Relaxed structures from a DFT study of Nb on Si's site in GeSi3 (P-4m2)

They can include metastable forms and reference structures, such as a clean host or a free molecule. Learned potentials proposed many of the starting structures, and made any amorphous part.

A periodic cell (Ge12NbSi35, charge +1), relaxed in r2SCAN:
48
Lattice="-3.8855 -7.7711 -5.4926 3.8855 -7.7711 5.4926 -7.7711 3.8855 5.4926" pbc="T T T"
Si -3.488 -5.845 -3.796
Si -5.68 -5.846 -2.75
Si -2.152 -7.962 -1.415
Si -5.858 -7.776 -1.411
Si -5.814 -3.899 -1.445
Si -2.123 -3.683 -1.395
Si -1.894 -11.721 -1.334
Ge -0.06 -7.742 -0.073
Ge -7.762 -3.959 -0.088
Ge -3.877 -11.67 0.008
Ge -3.991 -7.815 0.08
Ge -3.978 -3.86 0.069
Ge -11.573 -3.84 0.109
Si -7.765 -1.938 1.162
Si -3.9 -9.757 1.444
Si -0.005 -9.685 1.378
Si -7.787 -5.843 1.376
Si -3.9 -5.833 1.411
Si -0.016 -5.817 1.378
Si -0.054 -1.976 1.384
Si -3.946 -1.91 1.42
Si -1.931 -9.706 2.746
Si -9.732 -5.958 2.709
Si -5.859 -5.827 2.735
Si -1.942 -5.81 2.726
Si -5.918 -1.931 2.744
Si -5.844 -9.731 2.763
Si -1.982 -1.954 2.761
Nb -9.014 -1.941 3.277
Si -1.894 -7.748 4.048
Si -5.849 -11.676 4.078
Si -5.834 -7.769 4.073
Si -5.85 -3.885 4.068
Si -1.942 -3.892 4.091
Si -5.856 0.016 4.062
Si 1.999 -7.705 4.162
Ge -3.85 -7.692 5.4
Ge -7.819 -0.016 5.419
Ge 0.013 -7.754 5.494
Ge -3.895 -3.877 5.48
Ge -3.916 -0.016 5.48
Ge -7.678 -7.834 5.599
Si -3.849 -5.817 6.874
Si 0.095 -5.83 6.902
Si -3.886 -1.948 6.889
Si -1.894 -5.828 8.216
Si -5.802 -5.694 8.205
Si -5.824 -1.94 8.237

A periodic cell (Ge12NbSi35, charge -1, atomic moments summing to 1.2 μB), relaxed in r2SCAN:
48
Lattice="-3.8855 -7.7711 -5.4926 3.8855 -7.7711 5.4926 -7.7711 3.8855 5.4926" pbc="T T T"
Si -5.864 -5.839 -2.776
Nb -1.959 -5.81 -2.726
Si -1.955 -11.658 -1.439
Si -5.82 -7.761 -1.407
Si -5.812 -3.907 -1.431
Si -1.937 -7.874 -1.315
Si -1.932 -3.761 -1.298
Ge -3.879 -11.657 0.004
Ge -0.03 -11.643 -0.034
Ge -7.767 -7.765 -0.005
Ge -3.901 -7.797 0.042
Ge 0.018 -7.798 0.034
Ge -7.741 -3.898 -0.029
Ge -3.903 -3.858 0.041
Ge 0.027 -3.842 0.038
Si -0.116 -13.609 1.314
Si -7.671 -1.941 1.337
Si -3.91 -9.735 1.432
Si 0.006 -9.741 1.41
Si -7.763 -5.823 1.391
Si -3.884 -5.826 1.406
Si 0.011 -5.82 1.384
Si -3.873 -1.924 1.436
Si 0.027 -1.912 1.426
Si -1.94 -9.72 2.746
Si 1.933 -9.711 2.747
Si -9.698 -5.826 2.749
Si -5.827 -5.826 2.748
Si -1.924 -5.814 2.729
Si 1.935 -5.827 2.739
Si -5.846 -9.732 2.768
Si -5.804 -1.93 2.757
Si -1.915 -1.933 2.759
Si -5.839 -11.673 4.098
Si -5.834 -7.772 4.084
Si -1.926 -7.756 4.055
Si 1.926 -7.769 4.056
Si -5.83 -3.883 4.089
Si -1.936 -3.883 4.088
Si -5.835 0.011 4.09
Ge -3.86 -7.76 5.459
Ge 0 -7.775 5.491
Ge 3.852 -7.798 5.463
Ge -3.887 -3.892 5.493
Si -3.905 -5.838 6.886
Si -0.037 -5.835 6.89
Si -3.888 -1.943 6.887
Si -1.971 -5.828 8.234

A periodic cell (Ge12NbSi35, charge -3), relaxed in r2SCAN:
48
Lattice="-3.8855 -7.7711 -5.4926 3.8855 -7.7711 5.4926 -7.7711 3.8855 5.4926" pbc="T T T"
Si -5.873 -5.842 -2.781
Nb -2.035 -5.8 -2.823
Si -1.946 -9.651 -2.727
Si -1.97 -11.626 -1.475
Si -5.816 -7.758 -1.404
Si -1.92 -7.75 -1.359
Si -5.809 -3.911 -1.448
Si -1.922 -3.867 -1.328
Ge -0.05 -11.639 -0.054
Ge -3.88 -11.655 0
Ge -7.771 -7.757 0.001
Ge -3.871 -7.782 0.036
Ge 0.002 -7.801 0.043
Ge -7.738 -3.89 -0.029
Ge -3.885 -3.862 0.032
Ge 0.021 -3.834 0.044
Si -0.177 -13.625 1.26
Si -0.003 -9.758 1.408
Si -3.924 -9.73 1.424
Si -7.784 -5.815 1.401
Si -3.901 -5.816 1.411
Si 0.006 -5.814 1.377
Si -7.725 -1.948 1.366
Si -3.899 -1.922 1.434
Si 0.013 -1.9 1.427
Si -1.948 -9.727 2.736
Si -1.927 -5.812 2.721
Si 1.918 -5.824 2.746
Si 1.919 -9.774 2.76
Si -5.853 -9.732 2.764
Si -5.836 -5.825 2.751
Si -5.829 -1.926 2.757
Si -1.932 -1.926 2.759
Si -1.935 -7.754 4.031
Si 1.912 -7.802 4.015
Si -5.842 -11.674 4.083
Si -5.842 -7.772 4.076
Si -5.847 -3.883 4.087
Si -1.948 -3.883 4.082
Si -5.843 0.012 4.086
Ge 3.837 -7.822 5.432
Ge -3.859 -7.777 5.46
Ge -0.003 -7.775 5.48
Ge -3.901 -3.901 5.5
Si -3.931 -5.852 6.887
Si -0.05 -5.838 6.887
Si -3.906 -1.943 6.889
Si -1.986 -5.83 8.225

A periodic cell (Ge12NbSi35, charge -2, atomic moments summing to 0.7 μB), relaxed in r2SCAN:
48
Lattice="-3.8855 -7.7711 -5.4926 3.8855 -7.7711 5.4926 -7.7711 3.8855 5.4926" pbc="T T T"
Si -5.867 -5.841 -2.772
Nb -2.009 -5.796 -2.723
Si -1.957 -11.648 -1.445
Si -5.806 -7.759 -1.402
Si -5.807 -3.907 -1.436
Si -1.912 -7.847 -1.345
Si -1.914 -3.763 -1.317
Ge -3.878 -11.658 0.009
Ge -7.759 -7.761 -0.001
Ge -3.871 -7.792 0.043
Ge 0.022 -7.804 0.038
Ge -7.735 -3.882 -0.022
Ge -3.886 -3.862 0.039
Si -0.139 -13.615 1.312
Si -3.91 -9.732 1.437
Si 0.003 -9.75 1.413
Si -7.768 -5.818 1.396
Si -3.886 -5.822 1.415
Si 0.015 -5.819 1.382
Si -7.721 -1.946 1.388
Si -3.886 -1.928 1.441
Si 0.021 -1.906 1.433
Si -1.937 -9.725 2.743
Si 1.932 -9.715 2.743
Si -5.826 -5.827 2.748
Si -1.917 -5.816 2.727
Si -5.842 -9.733 2.762
Si -9.701 -5.816 2.752
Si -5.817 -1.929 2.76
Si -1.919 -1.928 2.759
Si -1.926 -7.76 4.046
Si 1.928 -7.775 4.048
Si -5.833 -11.672 4.088
Si -5.83 -7.772 4.077
Si -5.828 -3.884 4.087
Si -1.933 -3.883 4.081
Si -5.831 0.009 4.089
Ge -7.797 -7.764 5.454
Ge -3.855 -7.782 5.466
Ge 0.001 -7.778 5.492
Ge 3.859 -7.799 5.455
Ge -3.882 -3.898 5.494
Ge -7.738 0.049 5.534
Si -3.912 -5.846 6.886
Si -0.044 -5.839 6.898
Si -3.887 -1.945 6.885
Si -1.976 -5.829 8.234
Si -5.832 -1.939 8.229

A periodic cell (Ge12NbSi35, atomic moments summing to 0.6 μB), relaxed in r2SCAN:
48
Lattice="-3.8855 -7.7711 -5.4926 3.8855 -7.7711 5.4926 -7.7711 3.8855 5.4926" pbc="T T T"
Ge -3.816 -7.702 -5.377
Si -3.474 -5.861 -3.777
Si -5.677 -5.854 -2.777
Si -5.817 -3.92 -1.455
Si -2.152 -7.932 -1.448
Si -5.855 -7.767 -1.408
Si -2.138 -3.661 -1.365
Si -1.889 -11.72 -1.337
Ge -0.065 -7.742 -0.066
Ge -7.763 -3.948 -0.101
Ge -0.075 -3.847 -0.054
Ge -3.872 -11.672 0.018
Ge 0.079 -11.746 0.12
Ge -3.976 -7.819 0.072
Ge -3.992 -3.837 0.073
Si -7.733 -1.968 1.182
Si -3.913 -9.754 1.45
Si -0.007 -9.694 1.366
Si -7.782 -5.845 1.363
Si -3.892 -5.827 1.399
Si -0.01 -5.798 1.361
Si -3.907 -1.907 1.443
Si -0.009 -1.948 1.405
Si -1.932 -9.713 2.743
Si -9.708 -5.947 2.731
Si -5.852 -5.842 2.729
Si -1.932 -5.809 2.722
Si -5.886 -1.931 2.714
Si -5.86 -9.741 2.768
Si 1.943 -5.823 2.75
Si -1.939 -1.943 2.763
Nb -9.02 -1.908 3.288
Si -1.893 -7.749 4.049
Si -5.863 -11.69 4.084
Si -5.843 -7.777 4.082
Si 2.005 -7.709 4.147
Si -5.859 -3.886 4.051
Si -1.937 -3.888 4.091
Si -5.887 0.008 4.058
Ge -3.85 -7.726 5.409
Ge 0.026 -7.762 5.495
Ge -3.907 -3.891 5.471
Ge -3.928 -0.023 5.468
Si -3.872 -5.834 6.867
Si 0.077 -5.839 6.907
Si -3.898 -1.955 6.881
Si -1.921 -5.831 8.211
Si -5.822 -5.702 8.215

A periodic cell (Ge12NbSi35, charge +1), relaxed in r2SCAN:
48
Lattice="-3.8855 -7.7711 -5.4926 3.8855 -7.7711 5.4926 -7.7711 3.8855 5.4926" pbc="T T T"
Si -6.016 -5.988 -2.74
Si -2.013 -11.634 -1.489
Si -5.801 -3.923 -1.462
Si -1.935 -3.887 -1.455
Si -1.921 -7.849 -1.351
Si -5.871 -7.855 -1.346
Ge -3.893 -7.785 0.001
Ge -7.763 -3.933 -0.04
Ge -3.87 -3.898 -0.033
Ge -0.001 -3.868 0.003
Ge -0.007 -15.149 0.259
Si -7.658 -1.971 1.34
Si -3.881 -9.734 1.383
Si -0.003 -5.852 1.401
Si -7.766 -5.842 1.395
Si -3.863 -5.83 1.363
Si -3.871 -1.954 1.391
Si -0.025 -1.81 1.381
Si 0.033 -9.813 1.499
Nb -0.004 -12.859 1.896
Si -5.818 -9.721 2.728
Si -9.734 -5.806 2.697
Si -5.796 -5.787 2.693
Si -1.942 -5.844 2.736
Si 1.937 -5.845 2.741
Si -1.94 -1.967 2.739
Si -1.963 -9.728 2.752
Si 1.992 -9.657 2.825
Si -9.518 -2.074 2.755
Si -5.791 -1.944 2.756
Si -5.734 -7.737 3.99
Si -1.948 -7.778 4.08
Si -5.814 -3.894 4.083
Si -1.943 -3.905 4.071
Si -5.837 0.01 4.083
Si -5.896 -11.58 4.17
Si 1.984 -7.685 4.206
Ge -7.75 -7.751 5.222
Ge -3.879 -7.762 5.504
Ge -0.029 -7.773 5.507
Ge -7.743 -3.967 5.515
Ge -3.877 -3.892 5.488
Ge -0.009 -3.894 5.482
Ge -3.925 -0.03 5.531
Si -3.904 -5.817 6.901
Si -0.132 -5.821 6.892
Si -3.894 -1.97 6.904
Si -2.024 -5.772 8.309

A periodic cell (Ge12NbSi35, charge -3), relaxed in r2SCAN:
48
Lattice="-3.8855 -7.7711 -5.4926 3.8855 -7.7711 5.4926 -7.7711 3.8855 5.4926" pbc="T T T"
Si -1.954 -9.681 -2.762
Si -5.878 -5.835 -2.713
Si -1.965 -11.642 -1.479
Si -5.866 -7.774 -1.402
Si -1.899 -7.801 -1.376
Si -5.873 -3.891 -1.4
Si -1.902 -3.844 -1.366
Ge -3.881 -7.777 -0.017
Ge -7.8 -3.872 0.02
Ge -3.883 -3.878 -0.018
Ge 0.018 -7.826 0.052
Ge 0.022 -3.852 0.055
Si -0.013 -9.814 1.372
Si -3.89 -9.725 1.375
Si -7.784 -5.83 1.397
Si -3.878 -5.821 1.372
Si 0.004 -5.845 1.378
Si -7.733 -1.938 1.419
Si -3.855 -1.949 1.399
Si 0.009 -1.866 1.378
Nb 0.111 -13.65 1.484
Si 1.917 -9.77 2.711
Si -5.821 -9.735 2.717
Si -1.948 -9.738 2.736
Si 1.913 -5.854 2.744
Si -5.807 -5.825 2.712
Si -1.936 -5.836 2.735
Si -5.786 -1.947 2.739
Si -1.913 -1.929 2.741
Si -9.515 -1.927 2.897
Si -5.831 -11.689 4.024
Si -5.851 -7.774 4.026
Si 1.906 -7.83 4.011
Si -1.95 -7.793 4.06
Si -5.838 -3.9 4.068
Si -1.937 -3.879 4.055
Si -5.832 -0.008 4.076
Ge -7.816 -7.834 5.418
Ge -3.906 -7.794 5.468
Ge 0.005 -7.789 5.474
Ge -3.885 -3.901 5.482
Ge 0.007 -3.896 5.471
Ge -3.901 -0.032 5.53
Si -3.909 -5.855 6.872
Si 0 -5.851 6.872
Si -3.915 -1.973 6.907
Si -1.938 -5.861 8.193
Ge -3.917 -3.898 10.865

A periodic cell (Ge12NbSi35, charge -3, atomic moments summing to 1.1 μB), relaxed in r2SCAN:
48
Lattice="-3.8855 -7.7711 -5.4926 3.8855 -7.7711 5.4926 -7.7711 3.8855 5.4926" pbc="T T T"
Si -1.959 -9.655 -2.744
Si -5.921 -5.838 -2.694
Si -1.969 -11.626 -1.487
Si -5.873 -7.768 -1.384
Si -1.895 -7.787 -1.355
Si -5.863 -3.89 -1.399
Si -1.881 -3.835 -1.346
Ge -3.887 -7.772 -0.012
Ge -7.793 -3.858 0.029
Ge -3.876 -3.864 -0.021
Ge 0.028 -7.815 0.065
Ge 0.029 -3.842 0.08
Si -0.01 -9.809 1.388
Si -3.887 -9.715 1.375
Si -7.788 -5.821 1.403
Si -3.872 -5.81 1.367
Si 0.004 -5.836 1.39
Si -7.734 -1.922 1.43
Si -3.864 -1.944 1.408
Si 0.009 -1.852 1.393
Nb 0.107 -13.601 1.513
Si 1.919 -9.763 2.726
Si -5.822 -9.723 2.732
Si -1.951 -9.738 2.744
Si -5.808 -5.802 2.717
Si -1.935 -5.83 2.743
Si 1.914 -5.843 2.751
Si -5.791 -1.935 2.754
Si -1.926 -1.915 2.756
Si -9.501 -1.905 2.943
Si -5.83 -11.687 4.038
Si -5.829 -7.753 4.024
Si 1.909 -7.814 4.016
Si -1.954 -7.79 4.065
Si -5.827 -3.883 4.075
Si -1.931 -3.877 4.066
Si -5.842 0.006 4.081
Ge -7.799 -7.799 5.371
Ge -3.902 -7.79 5.481
Ge 0.001 -7.782 5.473
Ge -3.878 -3.888 5.489
Ge 0.014 -3.896 5.481
Ge -3.914 -0.015 5.53
Si -3.909 -5.847 6.87
Si -0.027 -5.85 6.87
Si -3.91 -1.962 6.909
Si -1.952 -5.852 8.202
Ge -3.92 -3.872 10.873

A periodic cell (Ge12NbSi35, charge -2, atomic moments summing to 0.9 μB), relaxed in r2SCAN:
48
Lattice="-3.8855 -7.7711 -5.4926 3.8855 -7.7711 5.4926 -7.7711 3.8855 5.4926" pbc="T T T"
Si -1.952 -9.674 -2.748
Si -5.955 -5.828 -2.647
Si -1.958 -11.635 -1.465
Si -5.868 -7.782 -1.373
Si -1.896 -7.787 -1.369
Si -5.88 -3.868 -1.372
Si -1.899 -3.841 -1.359
Ge -3.879 -7.768 -0.011
Ge -7.81 -3.858 0.033
Ge -3.883 -3.866 -0.012
Ge 0.018 -7.808 0.051
Ge 0.023 -3.854 0.055
Si -0.013 -9.783 1.389
Si -3.887 -9.716 1.379
Si -7.779 -5.821 1.401
Si -3.87 -5.812 1.37
Si 0.007 -5.838 1.384
Si -7.745 -1.926 1.43
Si -3.866 -1.938 1.406
Si 0.009 -1.878 1.391
Nb 0.03 -13.615 1.488
Si 1.918 -9.753 2.726
Si -5.825 -9.721 2.731
Si -1.955 -9.728 2.749
Si -5.804 -5.807 2.718
Si -1.934 -5.831 2.742
Si 1.917 -5.843 2.751
Si -5.8 -1.935 2.753
Si -1.925 -1.92 2.752
Si -9.557 -1.918 2.892
Si -5.83 -11.68 4.037
Si -5.819 -7.754 4.03
Si 1.908 -7.814 4.028
Si -1.944 -7.783 4.073
Si -5.834 -3.886 4.08
Si -1.934 -3.875 4.067
Si -5.83 0.003 4.087
Ge -7.779 -7.779 5.388
Ge -3.895 -7.783 5.481
Ge 0.004 -7.78 5.482
Ge -3.884 -3.888 5.483
Ge 0.011 -3.888 5.478
Ge -3.909 -0.023 5.537
Si -3.911 -5.84 6.872
Si -0.024 -5.841 6.877
Si -3.909 -1.967 6.91
Si -1.956 -5.851 8.206
Ge -3.91 -3.903 10.872

A periodic cell (Ge12NbSi35, atomic moments summing to 0.7 μB), relaxed in r2SCAN:
48
Lattice="-3.8855 -7.7711 -5.4926 3.8855 -7.7711 5.4926 -7.7711 3.8855 5.4926" pbc="T T T"
Si -6.068 -6.007 -2.717
Si -1.98 -11.605 -1.463
Si -5.773 -3.956 -1.491
Si -1.858 -3.87 -1.405
Si -5.876 -7.864 -1.333
Si -1.907 -7.787 -1.345
Ge -3.882 -11.652 -0.005
Ge -3.884 -7.777 0.009
Ge -7.736 -3.918 -0.046
Ge -3.84 -3.897 -0.048
Ge 0.035 -3.815 0.049
Ge -0.031 -15.316 0.152
Si -3.896 -9.726 1.398
Si 0.025 -9.721 1.425
Si -7.763 -5.826 1.404
Si -3.861 -5.816 1.372
Si 0.015 -5.791 1.414
Si -7.691 -1.967 1.366
Si -3.871 -1.961 1.389
Si 0.002 -1.822 1.413
Nb -0.044 -13.184 1.688
Si -5.835 -9.715 2.746
Si -1.948 -9.748 2.723
Si -1.934 -5.85 2.744
Si -9.721 -5.767 2.73
Si -5.79 -5.785 2.708
Si -1.939 -1.972 2.748
Si -5.793 -1.934 2.748
Si 1.95 -9.69 2.789
Si 1.933 -5.828 2.775
Si -9.535 -1.979 2.817
Si -5.774 -7.734 4.018
Si -5.876 -11.612 4.143
Si -1.95 -7.805 4.074
Si -5.817 -3.872 4.087
Si -1.94 -3.91 4.082
Si -5.828 0.014 4.09
Si 1.959 -7.739 4.151
Ge -7.76 -7.633 5.306
Ge -3.885 -7.776 5.496
Ge -0.025 -7.784 5.499
Ge -7.738 -3.869 5.532
Ge -3.879 -3.889 5.499
Ge -3.925 -0.03 5.551
Si -3.924 -5.828 6.897
Si -0.141 -5.829 6.878
Si -3.911 -1.969 6.925
Si -2.028 -5.787 8.281

A periodic cell (Ge12NbSi35, charge +1), relaxed in r2SCAN:
48
Lattice="-3.8855 -7.7711 -5.4926 3.8855 -7.7711 5.4926 -7.7711 3.8855 5.4926" pbc="T T T"
Si -2.312 -5.815 -2.989
Si -1.925 -9.752 -2.69
Si -5.842 -5.84 -2.482
Si -2.032 -7.721 -1.48
Si -2.022 -3.927 -1.478
Si -1.874 -11.699 -1.301
Si -5.857 -7.848 -1.287
Si -5.829 -3.83 -1.292
Ge -3.858 -11.66 0.048
Ge -3.874 -7.782 0.045
Ge -0.045 -7.714 -0.043
Ge -11.453 -4.084 0.027
Ge -0.052 -3.957 -0.039
Ge -3.858 -3.868 0.04
Ge -7.772 -3.879 0.073
Nb -0.711 -13.603 0.888
Si -3.847 -9.719 1.441
Si -7.773 -5.846 1.43
Si -3.861 -5.816 1.408
Si 0.006 -5.84 1.437
Si -7.911 -1.932 1.437
Si 0.026 -9.592 1.467
Si -0.016 -2.077 1.468
Si -3.928 -1.951 1.455
Si -5.801 -5.793 2.73
Si -5.805 -9.718 2.764
Si -1.919 -9.712 2.798
Si -1.934 -5.831 2.781
Si 1.97 -5.849 2.804
Si -1.972 -1.958 2.796
Si -5.914 -1.945 2.771
Si -5.724 -11.691 4.05
Si -5.71 -7.734 4.035
Si -1.905 -7.766 4.127
Si -5.83 -3.88 4.108
Si -1.929 -3.9 4.127
Si -5.835 -0.019 4.116
Si 2.004 -7.761 4.192
Ge -3.844 -7.774 5.531
Ge 0.039 -7.798 5.547
Ge -7.537 -7.594 5.537
Ge -3.879 -3.884 5.52
Ge -3.927 -0.034 5.562
Si -3.839 -5.823 6.906
Si 0.094 -5.848 6.926
Si -3.877 -1.969 6.945
Si -1.877 -5.864 8.245
Si -5.767 -5.799 8.285

A periodic cell (Ge12NbSi35, atomic moments summing to 0.5 μB), relaxed in r2SCAN:
48
Lattice="-3.8855 -7.7711 -5.4926 3.8855 -7.7711 5.4926 -7.7711 3.8855 5.4926" pbc="T T T"
Si -2.235 -5.658 -3.109
Nb -3.863 -7.628 -2.872
Si -5.748 -5.78 -2.81
Si -1.941 -9.748 -2.684
Si -2.027 -3.856 -1.527
Si -5.848 -3.86 -1.446
Si -1.834 -11.663 -1.276
Si -5.921 -7.685 -1.331
Si -1.919 -7.704 -1.337
Ge -0.008 -15.337 0.049
Ge -3.853 -11.623 0.02
Ge -7.798 -3.813 -0.036
Ge -3.909 -3.818 -0.045
Ge -3.892 -7.719 0.093
Si -3.891 -9.687 1.419
Si -0.016 -9.705 1.366
Si -7.806 -5.733 1.401
Si -3.894 -5.726 1.393
Si -0.004 -5.74 1.414
Si -0.041 -2.053 1.411
Si -7.854 -1.867 1.357
Si -3.919 -1.888 1.37
Si -1.936 -9.653 2.744
Si 1.915 -9.63 2.732
Si -5.842 -5.759 2.725
Si -1.951 -5.749 2.744
Si -5.884 -1.878 2.706
Si -5.834 -9.63 2.751
Si 1.94 -5.766 2.785
Si -2.005 -1.928 2.777
Si -5.838 0.076 4.031
Si -5.871 -11.573 4.083
Si -5.84 -7.68 4.081
Si -1.928 -7.7 4.068
Si 1.951 -7.719 4.112
Si -5.827 -3.813 4.054
Si -1.935 -3.839 4.133
Ge -3.874 -7.705 5.447
Ge -7.824 -0.012 5.351
Ge -0.003 -7.701 5.492
Ge -7.724 -3.816 5.513
Ge -3.903 -3.835 5.505
Ge -3.978 0.048 5.549
Ge -7.628 -7.916 5.67
Si -3.913 -5.788 6.881
Si 0.023 -5.784 6.928
Si -3.905 -1.908 6.92
Si -1.964 -5.737 8.217

A periodic cell (Ge24NbSi71, atomic moments summing to 0.7 μB), relaxed in r2SCAN:
96
Lattice="7.7711 0 -10.9852 3.8855 11.6566 -5.4926 7.7711 3.8855 10.9852" pbc="T T T"
Si 9.719 9.735 -13.729
Si 9.711 7.79 -12.382
Si 9.702 11.66 -12.362
Si 13.634 11.642 -12.341
Ge 7.768 7.753 -10.98
Ge 11.654 7.779 -10.983
Ge 7.765 11.649 -10.972
Ge 11.661 11.666 -10.979
Si 7.768 5.788 -9.573
Si 11.647 5.839 -9.579
Si 7.774 9.7 -9.581
Si 11.659 9.723 -9.579
Si 15.545 13.607 -9.573
Nb 7.788 2.07 -9.478
Si 9.713 5.811 -8.234
Si 5.837 9.712 -8.248
Si 9.716 9.713 -8.241
Si 13.6 9.722 -8.233
Si 9.891 1.936 -8.134
Si 5.838 7.777 -6.904
Si 9.708 7.77 -6.901
Si 13.592 7.783 -6.891
Si 5.838 11.656 -6.917
Si 9.705 11.665 -6.902
Si 13.602 11.669 -6.894
Si 5.78 3.91 -6.838
Si 9.734 3.898 -6.85
Ge 7.761 3.89 -5.48
Ge 11.671 3.905 -5.459
Ge 3.901 7.809 -5.496
Ge 7.773 7.775 -5.492
Ge 11.647 7.779 -5.498
Ge 7.769 11.661 -5.496
Ge 11.65 11.676 -5.51
Ge 15.546 11.673 -5.494
Ge 3.86 3.919 -5.438
Si 3.888 1.949 -4.084
Si 7.772 1.951 -4.079
Si 7.774 5.839 -4.083
Si 3.892 5.877 -4.075
Si 11.66 5.853 -4.078
Si 7.77 9.724 -4.089
Si 11.633 9.74 -4.114
Si 15.539 9.732 -4.095
Si 3.894 9.758 -4.083
Si 11.684 13.608 -4.086
Si 15.556 13.617 -4.089
Si 13.601 5.841 -2.755
Si 13.573 9.747 -2.786
Si 17.496 9.759 -2.768
Si 5.827 1.951 -2.743
Si 9.717 1.953 -2.741
Si 5.836 5.842 -2.735
Si 9.715 5.84 -2.739
Si 5.834 9.729 -2.741
Si 9.709 9.726 -2.748
Si 13.622 13.607 -2.742
Si 1.993 3.916 -1.466
Si 13.557 7.811 -1.459
Si 5.835 3.897 -1.397
Si 9.715 3.898 -1.396
Si 13.595 3.896 -1.418
Si 5.828 7.788 -1.396
Si 9.71 7.787 -1.399
Si 9.712 11.668 -1.4
Si 13.598 11.663 -1.401
Ge 15.549 7.832 -0.177
Ge 3.89 3.9 -0.001
Ge 7.775 3.894 0.008
Ge 11.663 3.896 -0.001
Ge 7.77 7.783 0.01
Ge 11.654 7.79 -0.001
Ge 7.797 11.644 0.04
Ge 11.655 11.666 -0.001
Si 3.943 1.955 1.392
Si 7.75 5.841 1.408
Si 11.614 5.846 1.394
Si 7.787 9.711 1.435
Si 11.657 9.728 1.408
Si 11.659 13.612 1.403
Si 5.866 1.952 2.747
Si 9.687 5.842 2.748
Si 9.714 13.608 2.74
Si 5.813 5.837 2.752
Si 13.449 5.858 2.846
Si 9.728 9.719 2.768
Si 13.592 9.701 2.753
Si 5.826 3.896 4.095
Si 9.718 3.898 4.088
Si 9.716 7.78 4.107
Si 9.723 11.677 4.096
Ge 7.775 3.894 5.489
Ge 7.767 7.782 5.492
Si 7.773 5.841 6.89
Si 9.719 5.827 8.225
Ge 7.775 3.924 10.945

A periodic cell (Ge24NbSi71, charge +1), relaxed in r2SCAN:
96
Lattice="7.7711 0 -10.9852 3.8855 11.6566 -5.4926 7.7711 3.8855 10.9852" pbc="T T T"
Si 9.719 9.721 -13.727
Si 9.718 7.776 -12.386
Si 9.679 11.599 -12.316
Si 13.651 11.605 -12.3
Ge 11.656 7.78 -10.983
Ge 11.66 11.659 -10.97
Ge 7.768 0.397 -10.718
Si 7.753 5.761 -9.571
Si 11.651 5.837 -9.584
Si 11.659 9.714 -9.571
Si 7.735 9.691 -9.522
Si 15.565 13.629 -9.535
Nb 7.771 2.665 -9.08
Si 9.916 1.811 -8.207
Si 9.709 5.822 -8.248
Si 9.712 9.71 -8.235
Si 13.602 9.725 -8.228
Si 5.79 9.773 -8.165
Si 5.84 3.875 -6.927
Si 9.696 3.86 -6.931
Si 5.827 7.805 -6.876
Si 9.71 7.769 -6.895
Si 13.598 7.785 -6.888
Si 9.712 11.666 -6.914
Si 13.601 11.671 -6.895
Si 5.761 11.741 -6.794
Ge 7.769 3.877 -5.493
Ge 11.658 3.864 -5.509
Ge 7.775 7.788 -5.487
Ge 11.652 7.78 -5.495
Ge 3.892 7.885 -5.48
Ge 7.777 11.657 -5.505
Ge 11.65 11.675 -5.511
Ge 15.542 11.684 -5.489
Si 3.89 1.939 -4.09
Si 7.772 1.942 -4.083
Si 7.773 5.838 -4.1
Si 11.633 5.823 -4.115
Si 3.919 5.893 -4.125
Si 7.769 9.73 -4.082
Si 11.63 9.739 -4.114
Si 15.538 9.739 -4.094
Si 3.895 9.87 -4.07
Si 11.695 13.602 -4.092
Si 15.549 13.62 -4.082
Si 1.946 1.948 -2.751
Si 5.837 5.84 -2.752
Si 9.71 5.835 -2.751
Si 13.578 5.829 -2.766
Si 13.57 9.767 -2.787
Si 5.826 1.96 -2.747
Si 9.714 1.957 -2.74
Si 5.834 9.724 -2.731
Si 9.709 9.731 -2.744
Si 9.779 13.61 -2.734
Si 13.62 13.616 -2.733
Si 2.019 3.926 -1.486
Si 13.511 7.811 -1.492
Si 5.839 3.901 -1.403
Si 9.709 3.898 -1.404
Si 5.828 7.776 -1.399
Si 9.697 7.783 -1.411
Si 9.727 11.668 -1.391
Si 13.584 11.67 -1.395
Si 13.664 3.98 -1.302
Ge 15.534 7.779 -0.257
Ge 3.897 3.901 0.001
Ge 7.776 3.894 0.008
Ge 11.653 3.895 -0.006
Ge 7.767 7.789 0.008
Ge 11.634 7.794 -0.001
Ge 15.53 11.631 0.003
Ge 11.656 11.686 0.027
Ge 15.5 15.507 0.041
Ge 7.828 11.665 0.07
Si 4 1.943 1.373
Si 7.73 5.841 1.398
Si 11.539 5.838 1.376
Si 7.787 9.712 1.438
Si 11.648 9.729 1.406
Si 11.652 13.631 1.437
Si 13.393 5.707 2.784
Si 5.808 5.846 2.755
Si 9.645 5.849 2.76
Si 9.727 9.742 2.775
Si 13.581 9.734 2.756
Si 9.74 13.678 2.816
Si 5.835 3.898 4.086
Si 9.698 3.901 4.096
Si 9.707 7.791 4.097
Si 9.72 11.701 4.106
Ge 7.763 3.903 5.51
Ge 7.768 7.79 5.505
Ge 11.654 7.777 5.489
Si 7.767 5.849 6.902
Si 9.74 9.757 8.189
